Relaxed structures: P3121 AlAsO4(0001) on R-3c Al2O3(0001)

4 cells of AlAsO4(0001) on 4 of Al2O3(0001), with [1-210] along [1-210]; the film is strained by −4.2% and −4.2% in the plane and +3.1% along its normal. The learned potential PET-MAD placed the film on the substrate, for up to three pairs of terminations. DFT then relaxed up to 6 Å on each side of the interface, with the rest of the substrate held and the rest of the film rigid, and the same atoms of each slab alone.

The interface (84 Al, 20 As and 176 O atoms), relaxed in r2SCAN+rVV10:
280
Lattice="9.4981 0 0 -4.7491 8.2256 0 0 0 48" pbc="T T F"
Al 0.001 2.742 6.556
Al 4.75 2.742 6.556
Al -2.374 6.855 6.556
Al 2.375 6.855 6.556
O 3.249 0.062 6.749
O 7.998 0.062 6.749
O 0.804 1.268 6.749
O 5.553 1.268 6.749
O 3.071 2.781 6.749
O 7.82 2.781 6.749
O 0.875 4.175 6.749
O 5.624 4.175 6.749
O -1.571 5.381 6.749
O 3.178 5.381 6.749
O 0.697 6.894 6.749
O 5.446 6.894 6.749
Al 2.375 1.37 7.632
Al 7.124 1.37 7.632
Al 0 5.483 7.632
Al 4.749 5.483 7.632
Al 0 0 7.895
Al 4.749 0 7.895
Al -2.374 4.112 7.895
Al 2.375 4.112 7.895
O 1.637 0.089 8.896
O 6.386 0.089 8.896
O 3.853 1.371 8.897
O 8.602 1.371 8.897
O 1.634 2.649 8.895
O 6.383 2.649 8.895
O -0.737 4.202 8.896
O 4.012 4.202 8.896
O 1.478 5.484 8.897
O 6.227 5.484 8.897
O -0.74 6.762 8.895
O 4.009 6.762 8.895
Al 0 2.741 9.771
Al 4.749 2.741 9.771
Al -2.375 6.854 9.771
Al 2.375 6.854 9.771
Al 2.374 1.371 10.227
Al 7.123 1.371 10.227
Al 0 5.484 10.227
Al 4.749 5.484 10.227
O 0.727 1.482 11.073
O 5.476 1.482 11.073
O -1.454 2.742 11.073
O 3.295 2.742 11.073
O 0.727 4.001 11.073
O 5.476 4.001 11.073
O -1.647 5.595 11.073
O 3.102 5.595 11.073
O -3.829 6.855 11.073
O 0.92 6.855 11.073
O -1.647 8.114 11.073
O 3.102 8.114 11.073
Al 0 0 11.911
Al 4.749 0 11.911
Al -2.375 4.113 11.911
Al 2.375 4.113 11.911
Al 0 2.742 12.394
Al 4.749 2.742 12.394
Al -2.375 6.855 12.394
Al 2.374 6.855 12.394
O 1.454 0 13.232
O 6.203 0 13.232
O -0.727 1.26 13.232
O 4.022 1.26 13.232
O 1.647 2.853 13.232
O 6.396 2.853 13.232
O -0.92 4.113 13.232
O 3.829 4.113 13.232
O -3.102 5.372 13.232
O 1.647 5.372 13.232
O -0.727 6.966 13.232
O 4.022 6.966 13.232
Al 2.374 1.371 14.07
Al 7.124 1.371 14.07
Al 0 5.484 14.07
Al 4.749 5.484 14.07
Al 0 0 14.552
Al 4.749 0 14.552
Al -2.375 4.113 14.552
Al 2.375 4.113 14.552
O 3.102 0.111 15.39
O 7.851 0.111 15.39
O 0.92 1.371 15.39
O 5.669 1.371 15.39
O 3.102 2.631 15.39
O 7.851 2.631 15.39
O 0.727 4.224 15.39
O 5.476 4.224 15.39
O -1.454 5.484 15.39
O 3.295 5.484 15.39
O 0.727 6.743 15.39
O 5.476 6.743 15.39
Al 0 2.742 16.228
Al 4.749 2.742 16.228
Al -2.375 6.855 16.228
Al 2.374 6.855 16.228
Al 2.374 1.371 16.711
Al 7.124 1.371 16.711
Al 0 5.484 16.711
Al 4.749 5.484 16.711
O -0.727 1.482 17.549
O 4.022 1.482 17.549
O 1.454 2.742 17.549
O 6.203 2.742 17.549
O -0.727 4.001 17.549
O 4.022 4.001 17.549
O -3.102 5.595 17.549
O 1.647 5.595 17.549
O -0.92 6.855 17.549
O 3.829 6.855 17.549
O -3.102 8.114 17.549
O 1.647 8.114 17.549
Al 9.488 0.003 18.384
Al -2.362 4.104 18.383
Al 2.364 4.116 18.384
Al 0.012 8.217 18.383
Al 4.766 2.728 18.861
Al -0.023 2.751 18.896
Al -2.357 6.841 18.861
Al 2.351 6.864 18.896
O 3.272 0.014 19.687
O 0.76 1.259 19.715
O 5.453 1.269 19.734
O 7.819 2.828 19.676
O 3.108 2.866 19.72
O 5.647 4.127 19.687
O -1.67 5.382 19.734
O 3.135 5.372 19.715
O 0.695 6.941 19.676
O -4.016 6.979 19.72
O 0.924 4.095 19.752
O 3.298 8.208 19.752
Al 2.405 1.385 20.459
Al 4.779 5.498 20.459
Al 7.128 1.368 20.766
Al 0.004 5.481 20.766
Al 9.477 0.014 21.029
Al 2.353 4.127 21.029
Al 7.114 4.09 20.966
Al -0.009 8.203 20.966
O 6.287 0.07 21.821
O 8.666 1.398 21.825
O 6.403 2.711 21.827
O -0.836 4.183 21.821
O 1.543 5.511 21.824
O -0.721 6.824 21.827
O 3.724 1.354 21.909
O 6.098 5.467 21.909
O 1.632 2.63 21.991
O 3.965 4.057 21.956
O 4.007 6.743 21.991
O -3.158 8.17 21.956
Al 4.896 2.567 22.609
Al -0.086 2.829 22.625
Al -2.227 6.679 22.609
Al 2.288 6.942 22.626
Al 2.149 1.242 23.058
Al 4.523 5.355 23.058
O 0.529 1.394 23.98
O 2.904 5.506 23.98
O 2.911 0.04 24.14
O 5.201 1.554 24.07
O 0.444 4.002 24.059
O 5.286 4.153 24.139
O -1.922 5.667 24.07
O 2.819 8.115 24.059
As 9.005 0.261 24.762
As 1.881 4.373 24.762
As 4.404 0.365 24.895
As 6.779 4.478 24.895
O 2.728 2.9 25.037
O 5.102 7.013 25.038
O 7.528 2.999 25.119
O 0.404 7.112 25.119
O 8.848 0.932 26.297
O 1.724 5.045 26.297
O 4.129 0.985 26.432
O 6.503 5.098 26.432
Al 8.008 2.405 26.725
Al 3.23 2.453 26.72
Al 0.884 6.518 26.725
Al 5.605 6.566 26.72
O -0.536 3.664 27.428
O 4.178 3.741 27.375
O 1.838 7.777 27.428
O -2.945 7.853 27.375
O 6.791 2.145 27.954
O 2.043 2.19 27.981
O -0.332 6.258 27.954
O 4.417 6.303 27.981
As 1.537 0.723 28.612
As 6.28 0.693 28.609
As -0.843 4.806 28.609
As 3.911 4.836 28.612
O -0.053 0.916 29.095
O 4.696 0.916 29.095
O -2.427 5.029 29.095
O 2.322 5.029 29.095
O 2.289 0.221 30.024
O 7.038 0.221 30.024
O -0.086 4.334 30.024
O 4.663 4.334 30.024
Al 3.935 0.372 30.569
Al 8.684 0.372 30.569
Al 1.561 4.485 30.569
Al 6.31 4.485 30.569
O 2.117 2.938 31.149
O 6.866 2.938 31.149
O -0.257 7.051 31.149
O 4.492 7.051 31.149
O -0.594 1.454 31.936
O 4.155 1.454 31.936
O -2.969 5.567 31.936
O 1.781 5.567 31.936
As 3.103 2.634 32.479
As 7.852 2.634 32.479
As 0.728 6.747 32.479
As 5.477 6.747 32.479
O -0.728 3.949 32.944
O 4.021 3.949 32.944
O -3.103 8.062 32.944
O 1.646 8.062 32.944
O 2.253 2.267 33.883
O 7.002 2.267 33.883
O -0.121 6.379 33.883
O 4.628 6.379 33.883
Al 1.557 0.764 34.421
Al 6.306 0.764 34.421
Al -0.817 4.877 34.421
Al 3.932 4.877 34.421
O -0.061 1.053 34.998
O 4.688 1.053 34.998
O -2.436 5.166 34.998
O 2.313 5.166 34.998
O 2.38 0.033 35.789
O 7.129 0.033 35.789
O 0.006 4.145 35.789
O 4.755 4.145 35.789
As 3.93 0.354 36.328
As 8.679 0.354 36.328
As 1.555 4.467 36.328
As 6.304 4.467 36.328
O 2.171 2.981 36.776
O 6.916 2.98 36.784
O -0.134 7.138 36.84
O 4.616 7.14 36.846
O -0.756 1.326 37.703
O 4.005 1.322 37.7
O -3.011 5.394 37.705
O 1.737 5.399 37.703
Al 2.938 2.598 38.316
Al 7.683 2.602 38.322
Al 0.8 6.72 38.252
Al 5.554 6.724 38.256
O -0.968 3.931 39.007
O 3.784 3.93 39.009
O -2.8 7.833 39.052
O 1.941 7.824 39.059
O 1.682 2.222 39.508
O 6.412 2.229 39.502
O -0.207 6.355 39.62
O 4.529 6.352 39.618
As 1.205 0.797 40.201
As 5.95 0.797 40.202
O 4.306 0.64 40.358
O 9.058 0.635 40.36
As -0.707 4.784 40.46
As 4.022 4.785 40.457
Al -1.526 7.374 40.478
Al 3.219 7.371 40.469
O 2.731 5.739 41.037
O -1.992 5.745 41.063
O 2.064 0.169 41.485
O 6.81 0.152 41.484
O 0.303 4.073 41.485
O 5.025 4.081 41.496

The strained slab of P3121 AlAsO4(0001) alone (20 Al, 20 As and 80 O atoms), relaxed in r2SCAN+rVV10:
120
Lattice="9.4981 0 0 -4.7491 8.2256 0 0 0 32" pbc="T T F"
O -0.062 0.668 6.987
O 2.312 4.781 6.987
O 3.175 0.65 7.079
O 5.549 4.763 7.078
O -0.348 3.951 7.642
O 2.026 8.064 7.642
Al 1.492 1.028 7.663
Al 3.866 5.141 7.662
As 8.291 0.073 8.121
As 1.168 4.186 8.121
O 1.823 2.567 8.583
As 5.907 4.004 8.569
O 4.197 6.68 8.583
As -1.217 8.117 8.569
O 6.84 2.657 8.762
O 4.173 3.72 8.773
O -0.284 6.77 8.763
O -2.951 7.833 8.773
O 8.755 0.925 9.539
O 1.632 5.037 9.539
O 4.038 1.052 9.659
O 6.413 5.165 9.658
Al 3.138 2.545 10.033
Al 5.512 6.658 10.033
Al 7.888 2.331 10.195
Al 0.765 6.443 10.195
O -0.663 3.645 10.842
O 1.712 7.758 10.842
O 4.112 3.386 11.202
O -3.012 7.499 11.202
O 1.919 1.991 11.257
O 4.294 6.104 11.257
O 6.839 2.054 11.55
O -0.285 6.166 11.55
As 1.515 0.626 12.133
As 6.247 0.608 12.133
As -0.877 4.721 12.133
As 3.889 4.739 12.133
O -0.073 0.864 12.625
O 4.677 0.864 12.625
O -2.447 4.977 12.625
O 2.302 4.977 12.625
O 2.269 0.169 13.554
O 7.018 0.169 13.554
O -0.105 4.282 13.554
O 4.644 4.282 13.554
Al 3.915 0.321 14.1
Al 8.664 0.321 14.1
Al 1.541 4.433 14.1
Al 6.29 4.433 14.1
O 2.098 2.887 14.68
O 6.847 2.887 14.68
O -0.277 6.999 14.68
O 4.472 6.999 14.68
O -0.614 1.402 15.466
O 4.135 1.402 15.466
O -2.988 5.515 15.466
O 1.761 5.515 15.466
As 3.083 2.583 16.009
As 7.832 2.583 16.009
As 0.708 6.695 16.009
As 5.457 6.695 16.009
O -0.748 3.897 16.474
O 4.001 3.897 16.474
O -3.122 8.01 16.474
O 1.627 8.01 16.474
O 2.234 2.215 17.413
O 6.983 2.215 17.413
O -0.141 6.327 17.413
O 4.608 6.327 17.413
Al 1.538 0.712 17.951
Al 6.287 0.712 17.951
Al -0.837 4.825 17.951
Al 3.912 4.825 17.951
O -0.081 1.001 18.529
O 4.668 1.001 18.529
O -2.456 5.114 18.529
O 2.293 5.114 18.529
O -0.014 4.093 19.32
O 4.735 4.093 19.32
O -2.388 8.206 19.32
O 2.361 8.206 19.32
As 3.91 0.303 19.858
As 8.659 0.303 19.858
As 1.536 4.415 19.858
As 6.285 4.415 19.858
O 2.151 2.929 20.306
O 6.896 2.928 20.314
O -0.153 7.086 20.37
O 4.596 7.088 20.376
O 3.985 1.27 21.23
O 8.722 1.274 21.233
O -3.031 5.342 21.235
O 1.717 5.347 21.234
Al 2.919 2.546 21.847
Al 0.78 6.668 21.783
Al 5.534 6.672 21.786
Al 7.664 2.55 21.853
O -0.988 3.879 22.537
O 3.765 3.878 22.54
O -2.82 7.781 22.583
O 1.922 7.772 22.589
O 1.663 2.17 23.038
O 6.393 2.177 23.032
O 4.509 6.3 23.148
O -0.227 6.303 23.15
As 1.185 0.746 23.731
As 5.931 0.745 23.732
O 4.286 0.588 23.888
O 9.038 0.583 23.891
As -0.727 4.732 23.991
As 4.002 4.733 23.987
Al -1.545 7.322 24.008
Al 3.2 7.319 24
O -2.012 5.693 24.593
O 2.712 5.688 24.567
O 2.045 0.117 25.016
O 6.79 0.101 25.014
O 0.283 4.021 25.015
O 5.005 4.029 25.026
